Relaxed structures: Cmcm Pd3S(001) on P63/mmc Er(10-10)

2 cells of Pd3S(001) on 2 of Er(10-10), with [010] along [0001]; the film is strained by +2.9% and −3.1% in the plane and +0.1% along its normal. The learned potential PET-MAD placed the film on the substrate, for up to three pairs of terminations. DFT then relaxed up to 6 Å on each side of the interface, with the rest of the substrate held and the rest of the film rigid, and the same atoms of each slab alone.

The interface (16 Er, 24 Pd and 8 S atoms), relaxed in r2SCAN+rVV10:
48
Lattice="0 5.5164 0 -7.1369 0 0 0 0 38.4" pbc="T T F"
Er -5.364 4.136 7.539
Er -1.796 4.136 7.539
Er -3.58 1.374 8.68
Er -0.012 1.374 8.68
Er -3.574 4.136 10.656
Er -0.006 4.136 10.656
Er -5.357 1.377 11.757
Er -1.789 1.377 11.757
Er -1.787 4.125 13.555
Er -5.353 4.124 13.723
Er -7.129 1.361 15.158
Er -3.567 1.358 15.173
Er -1.769 4.277 16.587
Er -5.342 4.08 16.955
Pd -3.32 4.683 18.69
Pd -0.22 4.673 18.7
Er -1.764 1.623 18.753
Er -5.331 1.204 19.309
Pd -6.746 3.115 20.866
Pd -3.9 3.114 20.856
Pd -3.149 0.392 21.245
Pd -0.359 0.393 21.248
S -1.755 2.277 21.272
S -5.322 4.957 21.258
Pd -5.319 1.338 22.727
Pd -1.754 4.019 22.761
S -1.751 0.222 24.343
Pd -3.15 2.134 24.336
Pd -0.351 2.134 24.333
S -5.319 3.002 24.339
Pd -6.707 4.901 24.317
Pd -3.933 4.902 24.319
Pd -5.319 1.28 25.9
Pd -1.751 4.038 25.9
Pd -0.371 0.448 27.466
Pd -3.13 0.45 27.474
S -1.748 2.334 27.457
Pd -6.698 3.209 27.474
Pd -3.94 3.206 27.466
S -5.316 5.093 27.457
Pd -5.32 1.251 29.046
Pd -1.752 4.01 29.046
Pd -3.128 2.015 30.494
Pd -0.369 2.016 30.499
Pd -6.696 4.773 30.494
Pd -3.938 4.774 30.499
S -1.751 0.153 30.702
S -5.32 2.912 30.702

The strained slab of Cmcm Pd3S(001) alone (24 Pd and 8 S atoms), relaxed in r2SCAN+rVV10:
32
Lattice="0 5.5164 0 -7.1369 0 0 0 0 24" pbc="T T F"
Pd -5.306 1.389 6.508
Pd -1.751 4.143 6.508
S -1.744 2.386 7.891
S -5.314 5.144 7.887
Pd -3.12 0.52 7.979
Pd -0.369 0.519 7.963
Pd -6.689 3.277 7.966
Pd -3.937 3.278 7.982
Pd -5.318 1.296 9.516
Pd -1.74 4.056 9.517
S -1.745 0.227 11.096
Pd -3.132 2.127 11.072
Pd -0.359 2.126 11.078
S -5.314 2.985 11.095
Pd -6.699 4.885 11.08
Pd -3.926 4.885 11.072
Pd -5.314 1.269 12.654
Pd -1.745 4.027 12.654
Pd -3.124 0.44 14.228
Pd -0.365 0.437 14.221
S -1.742 2.324 14.211
Pd -6.693 3.198 14.228
Pd -3.934 3.196 14.221
S -5.311 5.082 14.211
Pd -5.314 1.241 15.8
Pd -1.746 3.999 15.8
Pd -3.122 2.004 17.248
Pd -6.691 4.762 17.248
Pd -0.364 2.005 17.253
Pd -3.932 4.763 17.253
S -1.746 0.143 17.456
S -5.314 2.901 17.456

The interface (16 Er, 24 Pd and 8 S atoms), relaxed in r2SCAN+rVV10:
48
Lattice="0 5.5164 0 -7.1369 0 0 0 0 38.4" pbc="T T F"
Er -5.364 4.136 7.473
Er -1.796 4.136 7.473
Er -3.58 1.374 8.615
Er -0.012 1.374 8.615
Er -3.574 4.136 10.59
Er -0.006 4.136 10.59
Er -5.357 1.377 11.692
Er -1.789 1.377 11.692
Er -1.788 4.11 13.749
Er -5.357 4.116 13.776
Er -3.539 1.347 14.799
Er -0.037 1.347 14.799
Er -3.567 4.103 16.831
Er -0.009 4.103 16.83
Er -5.356 1.356 17.748
Er -1.788 1.279 18.134
S -1.787 4.144 18.866
Pd -3.57 2.818 19.62
Pd -0.004 2.818 19.619
Pd -6.87 5.51 19.766
Pd -3.841 5.51 19.767
S -5.356 1.708 20.546
Pd -1.787 1.181 21.271
Pd -5.356 3.848 21.535
S -1.787 2.83 22.924
Pd -3.142 4.738 22.926
Pd -0.433 4.738 22.926
Pd -6.791 1.935 23.04
Pd -3.921 1.935 23.039
S -5.356 0.037 23.14
Pd -1.787 1.08 24.586
Pd -5.355 3.838 24.586
Pd -6.735 0.245 26.148
Pd -3.975 0.242 26.145
S -5.353 2.127 26.148
Pd -3.167 3.003 26.148
Pd -0.407 3 26.145
S -1.784 4.886 26.148
Pd -1.788 1.076 27.72
Pd -5.356 3.834 27.72
Pd -6.733 1.855 29.233
Pd -3.977 1.859 29.239
Pd -3.165 4.613 29.233
Pd -0.408 4.617 29.239
S -5.353 0.007 29.383
S -1.785 2.766 29.383
Pd -1.788 0.943 30.694
Pd -5.357 3.701 30.694

The strained slab of Cmcm Pd3S(001) alone (24 Pd and 8 S atoms), relaxed in r2SCAN+rVV10:
32
Lattice="0 5.5164 0 -7.1369 0 0 0 0 24" pbc="T T F"
S -5.356 2.142 6.527
S -1.787 4.901 6.527
Pd -6.75 0.288 6.766
Pd -3.962 0.288 6.767
Pd -3.182 3.046 6.766
Pd -0.394 3.046 6.765
Pd -1.787 1.038 8.207
Pd -5.356 3.795 8.206
Pd -6.741 1.866 9.747
Pd -3.972 1.866 9.746
Pd -3.173 4.625 9.746
Pd -0.404 4.624 9.746
S -1.788 2.714 9.799
S -5.357 5.472 9.799
Pd -1.788 1.001 11.349
Pd -5.357 3.759 11.349
Pd -6.737 0.167 12.911
Pd -3.977 0.163 12.908
S -5.354 2.049 12.911
Pd -3.168 2.925 12.911
Pd -0.408 2.921 12.908
S -1.786 4.807 12.911
Pd -1.79 0.997 14.483
Pd -5.358 3.755 14.483
Pd -6.735 1.776 15.996
Pd -3.978 1.78 16.002
Pd -3.166 4.534 15.996
Pd -0.41 4.539 16.002
S -1.786 2.687 16.146
S -5.355 5.445 16.146
Pd -1.79 0.864 17.456
Pd -5.358 3.622 17.456
